Relaxed surfaces of GePt3Cu6 (Cmmm)

Miller indices refer to the conventional cell with roughly a = 3.8 Å, b = 18.4 Å, c = 3.7 Å. A slab's termination, or an adsorbate's site, needn't be the most stable one. Unless it was free, the lattice is the bulk crystal's, which may come from another functional.

A (151) slab (24 Cu, 4 Ge and 12 Pt atoms), relaxed in RPBE:
40
Lattice="5.3509 0 0 -1.4564 11.7633 0 0 0 20.8819" pbc="T T F"
Cu 1.451 0.938 7.098
Cu 0.108 3.213 7.102
Cu 2.761 3.224 7.116
Ge 4.082 5.632 7.068
Cu 1.345 10.368 7.146
Pt 4.123 0.958 7.18
Cu 0.023 7.982 7.207
Cu 2.753 7.988 7.189
Pt 4.013 10.302 7.159
Pt 1.42 5.596 7.25
Cu 0.137 1.773 9.29
Cu 2.818 1.768 9.288
Ge 1.466 4.146 9.335
Pt 1.423 8.803 9.297
Cu 2.721 11.192 9.349
Pt 0.055 11.258 9.349
Pt 4.143 4.195 9.362
Cu 2.795 6.548 9.395
Cu 0.091 6.552 9.405
Cu 4.083 8.859 9.36
Cu 0.193 0.246 11.476
Cu 2.841 0.25 11.486
Pt 1.493 2.603 11.52
Ge 4.17 2.652 11.547
Pt 4.124 7.303 11.533
Cu 1.458 7.37 11.533
Cu 0.096 9.702 11.522
Cu 0.148 5.025 11.592
Cu 2.817 5.03 11.594
Pt 2.756 9.758 11.585
Pt 4.216 1.202 13.632
Pt 1.513 5.84 13.702
Cu 2.834 8.193 13.736
Pt 0.166 8.259 13.723
Cu -1.195 10.579 13.675
Cu 1.427 10.574 13.692
Ge 1.553 1.166 13.813
Cu 0.177 3.585 13.779
Cu 2.874 3.574 13.766
Cu 4.185 5.86 13.784

A (151) slab with H added as an adsorbate (24 Cu, 4 Ge, 1 H and 12 Pt atoms), relaxed in RPBE with the first 20 atoms held:
41
Lattice="5.3509 0 0 -1.4564 11.7633 0 0 0 20.8819" pbc="T T F"
Cu 1.451 0.938 5.848
Ge 4.082 5.632 5.818
Pt 4.123 0.958 5.93
Cu 0.108 3.213 5.852
Cu 2.761 3.224 5.866
Cu 2.753 7.988 5.939
Pt 4.013 10.302 5.909
Cu 1.345 10.368 5.896
Pt 1.42 5.596 6
Cu 0.023 7.982 5.957
Cu 0.137 1.773 8.04
Cu 2.818 1.768 8.038
Pt 1.423 8.803 8.047
Ge 1.466 4.146 8.085
Pt 4.143 4.195 8.112
Cu 2.795 6.548 8.145
Cu 4.083 8.859 8.11
Cu 2.721 11.192 8.099
Pt 0.055 11.258 8.099
Cu 0.091 6.552 8.155
Cu 0.195 0.241 10.223
Cu 2.84 0.236 10.25
Pt 1.497 2.598 10.275
Ge 4.173 2.662 10.291
Cu 0.157 5.025 10.338
Cu 2.83 5.033 10.339
Pt 4.149 7.311 10.311
Cu 1.472 7.37 10.284
Cu 0.103 9.695 10.263
Pt 2.766 9.753 10.333
Pt 4.225 1.197 12.375
Pt 1.519 5.826 12.435
Cu -1.19 10.59 12.411
Ge 1.563 1.183 12.544
Cu 0.178 3.58 12.532
Cu 2.892 3.574 12.518
Cu 4.194 5.857 12.534
Cu 2.855 8.169 12.492
Pt 0.19 8.284 12.523
Cu 1.46 10.577 12.495
H 0.822 9.212 13.716

A (151) slab with H added as an adsorbate (24 Cu, 4 Ge, 1 H and 12 Pt atoms), relaxed in RPBE with the first 20 atoms held:
41
Lattice="5.3509 0 0 -1.4564 11.7633 0 0 0 20.8819" pbc="T T F"
Cu 1.451 0.938 5.848
Ge 4.082 5.632 5.818
Pt 4.123 0.958 5.93
Cu 0.108 3.213 5.852
Cu 2.761 3.224 5.866
Cu 2.753 7.988 5.939
Pt 4.013 10.302 5.909
Cu 1.345 10.368 5.896
Pt 1.42 5.596 6
Cu 0.023 7.982 5.957
Cu 0.137 1.773 8.04
Cu 2.818 1.768 8.038
Pt 1.423 8.803 8.047
Ge 1.466 4.146 8.085
Pt 4.143 4.195 8.112
Cu 2.795 6.548 8.145
Cu 4.083 8.859 8.11
Cu 2.721 11.192 8.099
Pt 0.055 11.258 8.099
Cu 0.091 6.552 8.155
Cu 0.195 0.246 10.217
Cu 2.85 0.245 10.229
Pt 1.495 2.595 10.274
Ge 4.175 2.656 10.284
Cu 0.162 5.03 10.347
Cu 2.828 5.026 10.347
Pt 4.122 7.303 10.29
Cu 1.452 7.363 10.297
Cu 0.1 9.701 10.274
Pt 2.767 9.75 10.338
Pt 4.229 1.205 12.37
Cu -1.189 10.588 12.416
Cu 1.43 10.596 12.438
Cu 0.203 3.571 12.529
Cu 2.902 3.565 12.502
Pt 1.56 5.813 12.496
Cu 4.221 5.843 12.533
Cu 2.848 8.213 12.495
Pt 0.16 8.283 12.518
Ge 1.571 1.163 12.552
H 1.272 7.317 13.472

A (151) slab with H added as an adsorbate (24 Cu, 4 Ge, 1 H and 12 Pt atoms), relaxed in RPBE with the first 20 atoms held:
41
Lattice="5.3509 0 0 -1.4564 11.7633 0 0 0 20.8819" pbc="T T F"
Cu 1.451 0.938 5.848
Ge 4.082 5.632 5.818
Pt 4.123 0.958 5.93
Cu 0.108 3.213 5.852
Cu 2.761 3.224 5.866
Cu 2.753 7.988 5.939
Pt 4.013 10.302 5.909
Cu 1.345 10.368 5.896
Pt 1.42 5.596 6
Cu 0.023 7.982 5.957
Cu 0.137 1.773 8.04
Cu 2.818 1.768 8.038
Pt 1.423 8.803 8.047
Ge 1.466 4.146 8.085
Pt 4.143 4.195 8.112
Cu 2.795 6.548 8.145
Cu 4.083 8.859 8.11
Cu 2.721 11.192 8.099
Pt 0.055 11.258 8.099
Cu 0.091 6.552 8.155
Cu 0.194 0.244 10.22
Cu 2.846 0.259 10.231
Pt 1.478 2.607 10.272
Ge 4.171 2.686 10.319
Cu 0.186 5.035 10.343
Pt 4.126 7.293 10.299
Cu 1.466 7.36 10.291
Cu 0.096 9.704 10.263
Pt 2.757 9.757 10.335
Cu 2.845 5.029 10.36
Pt 4.237 1.206 12.375
Cu -1.184 10.591 12.419
Cu 1.443 10.598 12.441
Cu 2.901 3.561 12.525
Pt 1.57 5.849 12.52
Cu 2.859 8.198 12.486
Pt 0.194 8.3 12.462
Ge 1.572 1.178 12.552
Cu 0.208 3.566 12.582
Cu 4.223 5.876 12.57
H 0.402 5.179 13.535
